Relaxed point defects in Bi6WO12 (R-3)

Each is one defect in a periodic cell, named by the atoms that it adds and removes. Nearby atoms may have rearranged, and its site needn't be the most stable one. Unless it was free, the lattice is the bulk crystal's, which may come from another functional.

One O vacancy (Bi24O47W4, charge +2), loosely relaxed in r2SCAN+rVV10:
75
Lattice="-5.1788 -8.9699 0 5.1788 -8.9699 0 0 -5.98 12.4191" pbc="T T T"
Bi 1.513 -10.176 0.04
Bi 0.771 -14.141 0.122
Bi -2.257 -11.55 0.095
O -1.277 -13.454 0.585
O 1.864 -12.289 0.604
O -0.604 -10.174 0.568
O -4.022 -7.744 1.011
O 3.664 -8.543 1.12
O 0.482 -1.475 1.124
O 1.344 -6.477 1.931
O -1.34 -7.263 2.121
O -0.551 -4.52 2.051
O 0.666 -13.855 2.63
O -1.876 -11.689 2.639
O 1.436 -10.283 2.658
Bi -1.461 -13.718 3.019
Bi 2.321 -12.381 3.002
Bi -0.748 -9.769 3.035
Bi 1.825 -16.161 3.103
W 0.009 -6.001 3.121
Bi -4.346 -11.133 3.207
Bi 2.821 -8.699 3.178
O 3.942 -10.498 3.616
O -3.128 -9.336 3.581
O 0.431 -7.631 4.135
O -1.679 -5.729 4.161
O 1.04 -4.932 4.197
O -1.131 -13.05 5.099
O 1.544 -12.302 5.116
O -0.435 -10.37 5.174
O 1.228 -16.476 5.585
O 3.382 -8.595 5.571
O -4.522 -10.793 5.666
Bi 3.697 -10.712 6.107
Bi -2.909 -9.36 6.113
Bi -0.754 -15.725 6.205
W 0 -11.943 6.205
Bi 2.894 -14.528 6.32
Bi 0.763 -8.166 6.316
Bi -3.657 -13.185 6.373
O -3.217 -15.314 6.713
O 4.521 -13.11 6.67
O -1.263 -7.463 6.725
O 0.425 -13.524 7.255
O -1.579 -11.619 7.304
O 1.089 -10.81 7.317
O -1.127 -19.013 8.22
O 1.507 -18.239 8.211
O -0.493 -16.289 8.247
O -3.913 -13.455 8.727
O 3.282 -14.596 8.799
O 0.639 -7.827 8.789
Bi -2.905 -15.379 9.208
Bi 4.392 -12.776 9.206
Bi -1.5 -7.739 9.236
W -0.007 -17.943 9.331
Bi 0.759 -14.144 9.395
Bi -2.267 -11.549 9.412
Bi 1.505 -10.184 9.416
O -1.285 -13.44 9.848
O 1.932 -12.308 9.857
O -0.645 -10.139 9.865
O 0.431 -19.408 10.409
O -1.567 -17.519 10.403
O 1.103 -16.719 10.365
O -0.459 -22.369 11.321
O -3.603 -15.309 11.34
O 4.103 -16.103 11.359
O 0.637 -13.836 11.889
O -1.932 -11.629 11.943
O 1.267 -10.474 11.922
Bi -1.538 -13.763 12.284
Bi 2.258 -12.4 12.251
Bi -0.776 -9.811 12.306
W -5.154 -14.93 12.418

One O vacancy (Bi24O47W4, charge +1, atomic moments summing to 0.7 μB), loosely relaxed in r2SCAN+rVV10:
75
Lattice="-5.1788 -8.9699 0 5.1788 -8.9699 0 0 -5.98 12.4191" pbc="T T T"
Bi 0.779 -14.134 0.108
Bi -2.254 -11.542 0.102
Bi 1.523 -10.165 0.077
O -0.61 -10.15 0.543
O -1.269 -13.449 0.554
O 1.89 -12.292 0.565
O -4.028 -7.759 1.006
O 3.665 -8.568 1.076
O 0.497 -1.487 1.112
O 1.348 -6.473 1.949
O -0.556 -4.517 2.031
O -1.356 -7.245 2.125
O 0.671 -13.812 2.606
O -1.879 -11.653 2.612
O 1.415 -10.329 2.611
Bi -1.456 -13.703 3.008
Bi 2.314 -12.343 2.994
Bi -0.707 -9.752 3.03
Bi 1.667 -16.188 3.13
W -0.034 -6.011 3.121
Bi -4.352 -11.129 3.205
Bi 2.995 -8.536 3.211
O 3.967 -10.44 3.633
O -3.154 -9.342 3.604
O 0.391 -7.603 4.161
O -1.704 -5.7 4.158
O 1.001 -4.926 4.207
O -1.127 -13.068 5.102
O 1.543 -12.308 5.115
O -0.431 -10.383 5.169
O 1.249 -16.475 5.635
O -4.521 -10.801 5.692
O 3.317 -8.611 5.673
Bi 3.694 -10.728 6.114
Bi -2.898 -9.376 6.117
Bi -0.765 -15.749 6.182
W 0.007 -11.951 6.208
Bi 2.883 -14.547 6.303
Bi 0.771 -8.171 6.307
Bi -3.673 -13.196 6.351
O -3.217 -15.317 6.701
O 4.519 -13.129 6.683
O -1.267 -7.469 6.738
O 0.43 -13.526 7.258
O -1.571 -11.615 7.3
O 1.1 -10.82 7.316
O -1.119 -19.024 8.224
O 1.523 -18.253 8.217
O -0.473 -16.296 8.249
O -3.912 -13.466 8.727
O 3.279 -14.605 8.815
O 0.645 -7.835 8.789
Bi -2.898 -15.385 9.21
Bi 4.394 -12.786 9.201
Bi -1.498 -7.748 9.224
W 0 -17.929 9.327
Bi 0.759 -14.156 9.401
Bi -2.267 -11.56 9.41
Bi 1.514 -10.192 9.42
O -1.288 -13.454 9.836
O -0.637 -10.155 9.847
O 1.934 -12.316 9.859
O 0.436 -19.408 10.41
O -1.566 -17.514 10.394
O 1.106 -16.719 10.372
O -0.447 -22.382 11.306
O 4.119 -16.127 11.343
O -3.588 -15.317 11.33
O 0.628 -13.824 11.894
O -1.925 -11.627 11.923
O 1.268 -10.479 11.918
Bi -1.547 -13.758 12.325
Bi 2.25 -12.4 12.277
Bi -0.779 -9.809 12.314
W -5.156 -14.943 12.402

One Bi vacancy (Bi23O48W4, charge -3), relaxed in r2SCAN+rVV10:
75
Lattice="-5.1788 -8.9699 0 5.1788 -8.9699 0 0 -5.98 12.4191" pbc="T T T"
Bi 0.767 -14.165 0.045
Bi -2.265 -11.573 0.142
Bi 1.543 -10.216 0.11
O 1.906 -12.343 0.538
O -0.622 -10.145 0.491
O -1.272 -13.489 0.595
O 3.666 -8.65 1.004
O -3.992 -7.904 0.987
O 0.473 -1.608 1.047
O -1.093 -7.125 1.989
O 1.547 -6.304 2.013
O -0.483 -4.431 2.038
O -1.875 -11.636 2.627
O 1.24 -10.516 2.577
O 0.634 -13.758 2.7
Bi 2.272 -12.376 3.027
Bi -0.78 -9.798 3.031
Bi -1.483 -13.794 3.1
W -0.022 -5.987 3.09
Bi -4.42 -11.154 3.222
O -0.666 -16.103 3.348
Bi 1.464 -16.146 3.257
Bi 2.887 -8.53 3.263
O -3.276 -9.331 3.541
O 3.899 -10.458 3.559
O 0.426 -7.525 4.151
O -1.57 -5.618 4.198
O 1.093 -4.831 4.189
O 1.588 -12.226 5.147
O -1.053 -13.018 5.164
O -0.432 -10.323 5.161
O 1.421 -16.354 5.49
O 2.901 -8.765 5.497
O -4.602 -10.714 5.624
Bi 3.585 -10.713 6.113
Bi -2.946 -9.299 6.065
W 0.002 -11.928 6.245
Bi 2.813 -14.606 6.293
Bi -3.693 -13.226 6.3
Bi 0.804 -8.203 6.273
O 4.557 -13.202 6.742
O -3.384 -15.28 6.783
O -1.346 -7.474 6.809
O -1.5 -11.534 7.339
O 1.148 -10.632 7.279
O 0.584 -13.293 7.397
O -1.156 -19.023 8.238
O 1.526 -18.318 8.208
O -0.402 -16.338 8.402
O -3.866 -13.439 8.814
O 0.673 -7.874 8.846
O 3.258 -14.624 8.881
Bi -2.878 -15.383 9.1
Bi 4.418 -12.783 9.185
Bi -1.497 -7.781 9.215
W -0.013 -17.854 9.278
Bi 0.791 -14.143 9.429
Bi -2.287 -11.538 9.435
Bi 1.543 -10.162 9.405
O -1.255 -13.443 9.855
O 1.934 -12.305 9.872
O -0.61 -10.165 9.875
O 0.494 -19.559 10.4
O 1.189 -16.845 10.446
O -1.526 -17.654 10.474
O -0.437 -22.421 11.288
O 4.097 -16.211 11.328
O -3.603 -15.375 11.254
O 0.649 -13.801 11.922
O -1.937 -11.634 11.907
O 1.284 -10.481 11.953
Bi -1.538 -13.769 12.304
Bi 2.294 -12.391 12.326
Bi -0.766 -9.775 12.317
W -5.144 -14.982 12.399

One Bi vacancy (Bi23O48W4, charge -2, atomic moments summing to 0.9 μB), loosely relaxed in r2SCAN+rVV10:
75
Lattice="-5.1788 -8.9699 0 5.1788 -8.9699 0 0 -5.98 12.4191" pbc="T T T"
Bi 0.778 -14.173 0.05
Bi 1.536 -10.228 0.1
Bi -2.265 -11.575 0.162
O 1.892 -12.349 0.545
O -0.626 -10.131 0.504
O -1.268 -13.49 0.64
O 3.656 -8.68 1.001
O -3.999 -7.935 0.984
O 0.457 -1.629 1.04
O -1.081 -7.161 1.991
O 1.552 -6.326 2.026
O -0.491 -4.469 2.035
O -1.884 -11.622 2.642
O 1.242 -10.504 2.574
O 0.65 -13.759 2.748
Bi 2.269 -12.364 3.038
Bi -0.777 -9.773 3.019
Bi -1.476 -13.782 3.076
W -0.027 -5.992 3.085
Bi -4.432 -11.16 3.222
Bi 2.864 -8.519 3.225
Bi 1.449 -16.158 3.276
O -0.682 -16.105 3.365
O 3.905 -10.416 3.636
O -3.294 -9.345 3.56
O 0.429 -7.55 4.167
O -1.583 -5.637 4.189
O 1.075 -4.837 4.189
O -1.008 -12.931 5.143
O 1.646 -12.172 5.175
O -0.365 -10.226 5.186
O 1.433 -16.376 5.516
O 2.785 -8.764 5.519
O -4.584 -10.783 5.641
Bi 3.57 -10.738 6.122
Bi -2.953 -9.344 6.061
W 0.006 -11.879 6.247
Bi 2.831 -14.615 6.28
Bi -3.723 -13.219 6.289
Bi 0.788 -8.209 6.264
O 4.533 -13.176 6.71
O -1.27 -7.517 6.734
O 1.749 -6.33 6.767
O -1.476 -11.493 7.333
O 1.145 -10.479 7.267
O 0.658 -13.176 7.418
O 1.525 -18.335 8.206
O -1.159 -19.049 8.266
O -0.421 -16.363 8.392
O 3.271 -14.644 8.831
O -3.871 -13.439 8.791
O 0.679 -7.898 8.758
Bi -2.881 -15.374 9.089
Bi 4.413 -12.786 9.196
Bi -1.502 -7.798 9.225
W -0.014 -17.862 9.276
Bi 0.801 -14.118 9.436
Bi -2.297 -11.536 9.448
Bi 1.557 -10.134 9.429
O -1.262 -13.46 9.832
O 1.95 -12.293 9.877
O -0.612 -10.149 9.9
O 0.52 -19.593 10.403
O 1.205 -16.851 10.428
O -1.496 -17.676 10.502
O -3.621 -15.395 11.231
O -0.461 -22.45 11.285
O 4.096 -16.25 11.313
O 0.646 -13.794 11.889
O -1.958 -11.644 11.89
O 1.286 -10.478 11.972
Bi -1.538 -13.781 12.296
Bi 2.291 -12.387 12.33
Bi -0.772 -9.777 12.308
W 0.033 -6.026 12.398

One W vacancy (Bi24O48W3, charge -6), loosely relaxed in r2SCAN+rVV10:
75
Lattice="-5.1788 -8.9699 0 5.1788 -8.9699 0 0 -5.98 12.4191" pbc="T T T"
Bi 0.761 -14.307 0.086
Bi -2.416 -11.449 0.099
Bi 1.662 -10.126 0.1
O -1.41 -13.658 0.762
O 2.196 -12.312 0.759
O -0.774 -9.906 0.754
O 2.978 -8.527 1.022
O -3.692 -7.279 1.007
O 0.696 -2.153 1.028
O 1.537 -6.28 2.116
O -0.542 -4.487 2.147
O -1.066 -7.193 2.167
O 1.258 -10.48 2.643
O 0.642 -13.785 2.682
O -1.92 -11.619 2.67
Bi -1.533 -13.763 2.985
Bi 2.31 -12.381 2.985
Bi -0.796 -9.75 2.976
Bi 1.554 -16.11 3.141
W -0.007 -5.985 3.14
Bi -4.379 -11.222 3.163
Bi 2.827 -8.545 3.156
O -0.622 -16.171 3.438
O -3.331 -9.314 3.43
O 3.941 -10.404 3.491
O 0.505 -7.517 4.281
O -1.58 -5.647 4.289
O 1.097 -4.784 4.258
O -1.208 -13.023 5.156
O 1.533 -12.466 5.163
O -0.308 -10.373 5.161
O 1.251 -16.465 5.744
O -4.539 -10.774 5.772
O 3.28 -8.628 5.77
Bi -0.777 -15.744 6.095
Bi 3.66 -10.744 6.105
Bi -2.893 -9.386 6.09
W 0.002 -11.959 6.208
Bi 2.895 -14.533 6.326
Bi -3.657 -13.175 6.312
Bi 0.781 -8.176 6.322
O -3.276 -15.291 6.646
O 4.541 -13.146 6.644
O -1.248 -7.454 6.672
O 0.31 -13.544 7.255
O -1.529 -11.452 7.253
O 1.212 -10.895 7.259
O 1.583 -18.272 8.128
O -0.502 -16.402 8.136
O -1.094 -19.135 8.159
O -3.938 -13.515 8.925
O 3.335 -14.606 8.988
O 0.625 -7.748 8.978
W 0.01 -17.934 9.277
Bi -2.823 -15.374 9.262
Bi 4.381 -12.698 9.255
Bi -1.55 -7.81 9.277
Bi 0.801 -14.17 9.441
Bi -2.307 -11.538 9.431
Bi 1.537 -10.155 9.432
O 1.923 -12.3 9.745
O -0.639 -10.135 9.734
O -1.255 -13.439 9.773
O 0.544 -19.433 10.27
O -1.534 -17.639 10.3
O 1.069 -16.727 10.251
O -0.693 -21.767 11.389
O 3.698 -16.641 11.411
O -2.976 -15.39 11.396
O 0.781 -14.015 11.661
O -2.196 -11.609 11.656
O 1.412 -10.259 11.654
Bi -1.661 -13.793 12.316
Bi 2.419 -12.473 12.317
Bi -0.757 -9.611 12.33

One W vacancy (Bi24O48W3, charge -5, atomic moments summing to 0.9 μB), loosely relaxed in r2SCAN+rVV10:
75
Lattice="-5.1788 -8.9699 0 5.1788 -8.9699 0 0 -5.98 12.4191" pbc="T T T"
Bi 0.753 -14.296 0.073
Bi -2.423 -11.41 0.087
Bi 1.648 -10.139 0.102
O -1.338 -13.658 0.722
O 2.21 -12.37 0.722
O -0.791 -9.912 0.729
O 2.971 -8.527 1.004
O -3.695 -7.242 0.984
O 0.671 -2.156 1.011
O 1.539 -6.284 2.105
O -0.539 -4.487 2.131
O -1.064 -7.197 2.16
O -1.917 -11.615 2.649
O 1.257 -10.499 2.606
O 0.649 -13.781 2.667
Bi -1.52 -13.751 2.977
Bi 2.312 -12.389 2.998
Bi -0.794 -9.756 2.976
Bi 1.549 -16.11 3.132
W -0.003 -5.992 3.133
Bi -4.383 -11.216 3.155
Bi 2.833 -8.548 3.153
O -0.631 -16.16 3.422
O -3.321 -9.311 3.394
O 3.938 -10.408 3.48
O 1.098 -4.785 4.247
O 0.506 -7.513 4.277
O -1.58 -5.643 4.279
O -1.196 -13.03 5.145
O 1.538 -12.457 5.163
O -0.312 -10.38 5.154
O 1.249 -16.468 5.728
O -4.539 -10.771 5.759
O 3.28 -8.627 5.757
Bi -0.777 -15.747 6.096
Bi 3.665 -10.74 6.114
Bi -2.897 -9.384 6.096
W 0 -11.959 6.208
Bi 2.899 -14.535 6.319
Bi -3.662 -13.179 6.303
Bi 0.781 -8.172 6.321
O -3.277 -15.291 6.659
O 4.541 -13.148 6.657
O -1.246 -7.451 6.688
O 0.314 -13.537 7.261
O -1.535 -11.46 7.255
O 1.198 -10.886 7.271
O 1.583 -18.276 8.136
O -0.503 -16.407 8.14
O -1.096 -19.133 8.169
O -3.935 -13.51 8.938
O 3.324 -14.609 9.024
O 0.634 -7.759 8.992
W 0.007 -17.929 9.284
Bi -2.829 -15.371 9.264
Bi 4.386 -12.703 9.263
Bi -1.546 -7.81 9.28
Bi 0.799 -14.165 9.44
Bi -2.307 -11.53 9.422
Bi 1.523 -10.166 9.434
O -0.645 -10.135 9.749
O -1.253 -13.422 9.811
O 1.917 -12.302 9.771
O 0.543 -19.434 10.281
O -1.534 -17.638 10.315
O 1.07 -16.724 10.257
O -0.674 -21.769 11.405
O 3.701 -16.685 11.433
O -2.969 -15.394 11.411
O 0.8 -14.017 11.684
O -2.186 -11.542 11.698
O 1.329 -10.244 11.694
Bi -1.648 -13.78 12.315
Bi 2.427 -12.512 12.331
Bi -0.755 -9.623 12.346

One interstitial O atom (Bi24O49W4, charge -2), loosely relaxed in r2SCAN+rVV10:
77
Lattice="-5.1788 -8.9699 0 5.1788 -8.9699 0 0 -5.98 12.4191" pbc="T T T"
W 0.001 -17.937 0.012
Bi 0.772 -14.155 0.111
Bi -2.283 -11.539 0.114
Bi 1.526 -10.184 0.105
O -1.279 -13.463 0.497
O 1.937 -12.309 0.474
O -0.648 -10.119 0.477
O 3.615 -8.576 1.101
O -4.038 -7.801 1.08
O 0.442 -1.552 1.096
O -1.128 -7.139 1.972
O 1.554 -6.36 1.952
O -0.447 -4.432 1.957
O 1.25 -10.493 2.536
O 0.64 -13.76 2.557
O -1.886 -11.623 2.563
Bi -1.512 -13.739 3.015
Bi 2.286 -12.376 2.999
Bi -0.777 -9.775 3
W 0 -5.982 3.082
Bi 1.542 -16.194 3.212
Bi -4.439 -11.158 3.223
Bi 2.92 -8.514 3.227
O -0.616 -16.073 3.506
O 3.87 -10.453 3.532
O -3.245 -9.353 3.506
O 0.385 -7.543 4.1
O -1.543 -5.53 4.105
O 1.166 -4.864 4.091
O -1.075 -13.154 5.117
O 1.552 -12.297 5.1
O -0.49 -10.45 5.102
O 0.5 -19.767 5.597
O 1.363 -16.569 5.588
O 3.344 -8.489 5.604
Bi -0.675 -15.695 6.105
Bi 3.579 -10.682 6.103
Bi -2.896 -9.492 6.095
W 0.002 -11.96 6.193
Bi 3.088 -14.624 6.366
Bi -3.836 -13.293 6.364
Bi 0.767 -7.954 6.373
O 0.007 -5.977 6.386
O -2.759 -15.237 6.919
O 4.238 -12.717 6.927
O -1.456 -7.923 6.939
O 0.502 -13.48 7.284
O -1.567 -11.646 7.283
O 1.064 -10.768 7.272
O -1.165 -19.045 8.241
O 1.531 -18.379 8.223
O -0.384 -16.378 8.239
O 3.299 -14.636 8.785
O -3.954 -13.482 8.763
O 0.654 -7.764 8.787
Bi -2.829 -15.348 9.222
Bi 4.351 -12.715 9.218
Bi -1.531 -7.824 9.229
W 0.001 -17.94 9.315
Bi 0.781 -14.151 9.382
Bi -2.284 -11.545 9.381
Bi 1.517 -10.18 9.376
O -1.266 -13.438 9.781
O 1.904 -12.308 9.755
O -0.636 -10.144 9.755
O 0.439 -19.474 10.402
O -1.543 -17.556 10.412
O 1.12 -16.794 10.393
O -0.417 -22.369 11.384
O 4.043 -16.079 11.389
O -3.638 -15.355 11.374
O 1.271 -10.487 11.842
O 0.63 -13.78 11.872
O -1.899 -11.607 11.871
Bi -1.524 -13.732 12.322
Bi 2.284 -12.386 12.309
Bi -0.77 -9.768 12.312

One interstitial O atom (Bi24O49W4, charge -1, atomic moments summing to 0.9 μB), loosely relaxed in r2SCAN+rVV10:
77
Lattice="-5.1788 -8.9699 0 5.1788 -8.9699 0 0 -5.98 12.4191" pbc="T T T"
W -5.163 -8.97 0.009
Bi 0.781 -14.159 0.113
Bi -2.276 -11.546 0.112
Bi 1.521 -10.177 0.107
O -1.28 -13.477 0.501
O 1.931 -12.302 0.513
O -0.642 -10.124 0.459
O 3.645 -8.599 1.109
O -4.021 -7.809 1.092
O 0.492 -1.56 1.097
O 1.537 -6.366 1.935
O -1.141 -7.141 1.977
O -0.453 -4.43 1.973
O -1.897 -11.621 2.536
O 0.65 -13.767 2.576
O 1.258 -10.465 2.551
Bi -1.51 -13.741 3.004
Bi 2.28 -12.357 2.966
Bi -0.794 -9.752 2.99
W -0.002 -5.992 3.076
Bi 1.551 -16.201 3.214
Bi -4.403 -11.172 3.197
Bi 2.944 -8.526 3.228
O -0.606 -16.069 3.532
O 3.918 -10.448 3.575
O -3.222 -9.365 3.577
O 0.39 -7.556 4.094
O -1.541 -5.538 4.125
O 1.172 -4.887 4.09
O -1.122 -13.115 5.116
O 1.445 -12.172 5.062
O -0.678 -10.362 5.128
O -1.801 -17.465 5.616
O 1.358 -16.613 5.636
O -4.577 -10.834 5.672
Bi -0.662 -15.703 6.104
Bi 3.622 -10.674 6.114
Bi -2.872 -9.51 6.143
W -0.043 -11.925 6.179
Bi -3.814 -13.331 6.342
Bi 0.795 -7.997 6.341
Bi 3.111 -14.633 6.361
O 0.004 -6.025 6.425
O -2.739 -15.27 6.882
O 4.224 -12.737 6.888
O -1.446 -8.008 6.898
O -1.701 -11.498 7.228
O 1.019 -10.709 7.243
O 0.359 -13.365 7.32
O -1.126 -19.059 8.232
O 1.582 -18.389 8.248
O -0.366 -16.39 8.228
O -3.946 -13.497 8.746
O 3.318 -14.649 8.77
O 0.66 -7.782 8.77
Bi -2.833 -15.358 9.22
Bi 4.362 -12.737 9.21
Bi -1.514 -7.828 9.248
W 0.01 -17.934 9.322
Bi 0.761 -14.138 9.411
Bi -2.317 -11.53 9.372
Bi 1.502 -10.179 9.367
O 1.914 -12.309 9.733
O -1.283 -13.438 9.783
O -0.646 -10.146 9.764
O 0.463 -19.471 10.408
O -1.527 -17.572 10.397
O 1.129 -16.782 10.393
O -0.413 -22.385 11.38
O 4.078 -16.105 11.392
O -3.615 -15.34 11.367
O 0.63 -13.783 11.828
O 1.271 -10.496 11.831
O -1.915 -11.604 11.887
Bi -1.538 -13.732 12.311
Bi 2.287 -12.383 12.298
Bi -0.765 -9.783 12.314

One interstitial Bi atom (Bi25O48W4, charge +5), loosely relaxed in r2SCAN+rVV10:
77
Lattice="-5.1788 -8.9699 0 5.1788 -8.9699 0 0 -5.98 12.4191" pbc="T T T"
W -5.169 -8.98 0.026
Bi 0.803 -14.152 0.153
Bi -2.289 -11.578 0.157
Bi 1.504 -10.181 0.153
O -1.272 -13.491 0.536
O 1.955 -12.31 0.509
O -0.664 -10.129 0.524
O 3.656 -8.609 1.109
O -4.055 -7.819 1.077
O 0.468 -1.539 1.094
O -1.115 -7.164 2.009
O 1.532 -6.38 1.986
O -0.464 -4.478 1.993
O 0.668 -13.816 2.56
O -1.952 -11.637 2.572
O 1.272 -10.462 2.554
Bi -1.497 -13.767 2.932
Bi 2.294 -12.369 2.936
Bi -0.797 -9.794 2.933
W -0.002 -6.007 3.066
Bi 1.502 -16.188 3.153
Bi -4.411 -11.144 3.165
Bi 2.917 -8.565 3.172
O -0.634 -16.139 3.705
O 3.916 -10.447 3.726
O -3.303 -9.326 3.708
O 0.435 -7.587 4.108
O -1.601 -5.607 4.109
O 1.15 -4.825 4.091
O -1.178 -13.067 5.101
O 1.57 -12.488 5.106
O -0.323 -10.386 5.103
O 1.256 -16.357 5.749
O -4.462 -10.83 5.791
O 3.186 -8.682 5.768
Bi 2.607 -14.381 6.023
Bi -3.405 -13.012 6.008
Bi 0.774 -8.548 6.022
Bi -0.844 -15.793 6.077
Bi 3.716 -10.778 6.082
Bi -2.91 -9.314 6.067
W 0.001 -11.995 6.254
O 1.768 -6.291 6.604
O -0.557 -4.325 6.602
O -1.164 -7.382 6.664
O 1.151 -10.846 7.239
O 0.434 -13.529 7.255
O -1.524 -11.59 7.269
Bi 0.019 -6.006 7.745
O 1.554 -18.327 8.246
O -1.131 -19.064 8.26
O -0.419 -16.394 8.251
O 3.462 -14.631 8.9
O -4.009 -13.595 8.86
O 0.607 -7.677 8.892
W 0.005 -17.947 9.259
Bi 0.843 -14.143 9.447
Bi -2.267 -11.633 9.444
Bi 1.464 -10.183 9.423
Bi -2.591 -15.541 9.486
Bi 4.402 -12.456 9.486
Bi -1.778 -7.939 9.49
O 2.004 -12.283 9.738
O -0.72 -10.108 9.716
O -1.242 -13.554 9.752
O 0.357 -19.517 10.404
O -1.537 -17.441 10.411
O 1.212 -16.827 10.392
O -0.439 -22.338 11.407
O 4.041 -16.13 11.412
O -3.572 -15.356 11.402
O 0.636 -13.793 11.796
O -1.876 -11.627 11.794
O 1.259 -10.52 11.78
Bi 2.266 -12.394 12.337
Bi -0.764 -9.809 12.347
Bi -1.504 -13.738 12.354

One interstitial Bi atom (Bi25O48W4, charge +3), loosely relaxed in r2SCAN+rVV10:
77
Lattice="-5.1788 -8.9699 0 5.1788 -8.9699 0 0 -5.98 12.4191" pbc="T T T"
W 0.014 -17.879 0.026
Bi -1.478 -7.839 0.011
Bi 0.777 -14.094 0.107
Bi -2.286 -11.495 0.125
Bi 1.542 -10.141 0.136
O -1.266 -13.412 0.536
O 1.992 -12.294 0.499
O -0.637 -10.103 0.645
O 3.608 -8.538 1.081
O -4.082 -7.782 1.071
O 0.384 -1.531 1.062
O -0.469 -4.374 1.931
O 1.587 -6.2 1.97
O -1.037 -7.135 2.056
O 0.648 -13.776 2.537
O 1.261 -10.502 2.631
O -1.961 -11.605 2.654
Bi -1.567 -13.77 2.88
Bi 2.351 -12.382 2.861
Bi -0.758 -9.846 3.05
Bi -4.463 -11.155 3.138
W 0.023 -5.886 3.051
Bi 1.473 -16.044 3.167
Bi 2.926 -8.536 3.195
O -0.66 -16.043 3.569
O -3.41 -9.257 3.593
O 3.854 -10.476 3.657
O 0.567 -7.437 4.096
O -1.518 -5.511 4.127
O 1.115 -4.737 4.146
O -1.099 -13.285 5.104
O 1.599 -12.434 5.065
O -0.519 -10.595 5.272
O 1.239 -16.275 5.608
O 0.542 -19.701 5.705
O 3.283 -8.561 5.677
Bi -3.133 -9.235 5.843
W 0.086 -12.264 6.051
Bi 3.608 -10.682 6.101
Bi 0.897 -7.908 6.13
Bi -0.813 -15.677 6.151
Bi 2.984 -14.492 6.261
Bi -3.686 -13.052 6.285
O -1.165 -7.34 6.591
O -3.22 -15.159 6.69
O 4.541 -13.013 6.742
O 0.51 -13.643 7.235
O -1.567 -11.897 7.42
O 1.049 -10.942 7.355
Bi -0.788 -9.905 7.696
O 1.496 -18.187 8.168
O -1.141 -19.016 8.269
O -0.494 -16.289 8.292
O 3.267 -14.524 8.797
O -3.893 -13.524 8.795
O 0.524 -7.962 8.904
Bi -2.948 -15.514 9.249
Bi 4.432 -12.727 9.194
W 0.029 -17.883 9.275
Bi -1.635 -7.536 9.407
Bi 0.767 -14.185 9.487
Bi -2.392 -11.894 9.618
Bi 1.777 -10.237 9.59
O -0.522 -10.531 9.75
O 2.088 -12.348 9.896
O -1.362 -13.728 9.961
O 0.501 -19.321 10.428
O -1.57 -17.514 10.442
O 1.121 -16.595 10.373
O -0.437 -22.379 11.312
O -3.669 -15.36 11.35
O 3.94 -16.058 11.427
O 1.353 -10.451 11.844
O 0.66 -13.796 11.894
O -1.883 -11.684 11.921
Bi -0.748 -9.814 12.23
Bi 2.345 -12.423 12.313

One interstitial Bi atom (Bi25O48W4, charge +4, atomic moments summing to 0.9 μB), loosely relaxed in r2SCAN+rVV10:
77
Lattice="-5.1788 -8.9699 0 5.1788 -8.9699 0 0 -5.98 12.4191" pbc="T T T"
W -5.169 -8.981 0.017
Bi 0.794 -14.157 0.147
Bi 1.51 -10.188 0.146
Bi -2.289 -11.57 0.15
O -1.273 -13.48 0.54
O 1.945 -12.318 0.513
O -0.654 -10.133 0.525
O 3.651 -8.617 1.098
O -4.06 -7.81 1.066
O 0.478 -1.537 1.088
O -1.108 -7.17 2.02
O 1.537 -6.367 1.996
O -0.472 -4.477 2.003
O 1.273 -10.473 2.55
O 0.657 -13.813 2.561
O -1.943 -11.629 2.57
Bi -1.504 -13.76 2.936
Bi 2.293 -12.378 2.937
Bi -0.79 -9.791 2.933
W 0 -6.003 3.077
Bi 1.501 -16.182 3.152
Bi -4.407 -11.141 3.171
Bi 2.915 -8.569 3.172
O -0.644 -16.129 3.662
O 3.909 -10.464 3.683
O -3.281 -9.32 3.664
O 0.444 -7.58 4.121
O -1.6 -5.615 4.121
O 1.14 -4.819 4.104
O -1.186 -13.044 5.108
O 1.562 -12.502 5.116
O -0.306 -10.379 5.114
O 1.258 -16.372 5.704
O -4.489 -10.797 5.741
O 3.211 -8.676 5.723
Bi 2.612 -14.386 6.047
Bi -3.411 -13.001 6.034
Bi 0.772 -8.552 6.041
Bi -0.87 -15.792 6.063
Bi 3.724 -10.799 6.071
Bi -2.897 -9.293 6.055
W 0.004 -11.997 6.268
O -3.257 -15.222 6.592
O 4.554 -13.183 6.575
O -1.224 -7.517 6.647
O 0.458 -13.517 7.276
O -1.524 -11.613 7.289
O 1.131 -10.827 7.255
Bi 0.022 -6.011 7.73
O -1.116 -19.084 8.244
O 1.55 -18.31 8.226
O -0.444 -16.407 8.233
O 3.344 -14.656 8.921
O -3.966 -13.488 8.875
O 0.672 -7.775 8.924
W 0.003 -17.948 9.243
Bi 1.455 -10.161 9.434
Bi -2.598 -15.537 9.465
Bi 0.866 -14.142 9.461
Bi 4.4 -12.465 9.461
Bi -2.28 -11.651 9.455
Bi -1.766 -7.937 9.467
O -1.237 -13.534 9.797
O 1.972 -12.287 9.783
O -0.699 -10.137 9.762
O 0.335 -19.531 10.392
O -1.535 -17.431 10.4
O 1.217 -16.852 10.387
O -0.444 -22.347 11.395
O 4.049 -16.139 11.404
O -3.572 -15.348 11.393
O 0.647 -13.802 11.839
O -1.895 -11.632 11.836
O 1.267 -10.499 11.823
Bi 2.268 -12.388 12.336
Bi -0.768 -9.812 12.345
Bi -1.502 -13.741 12.356
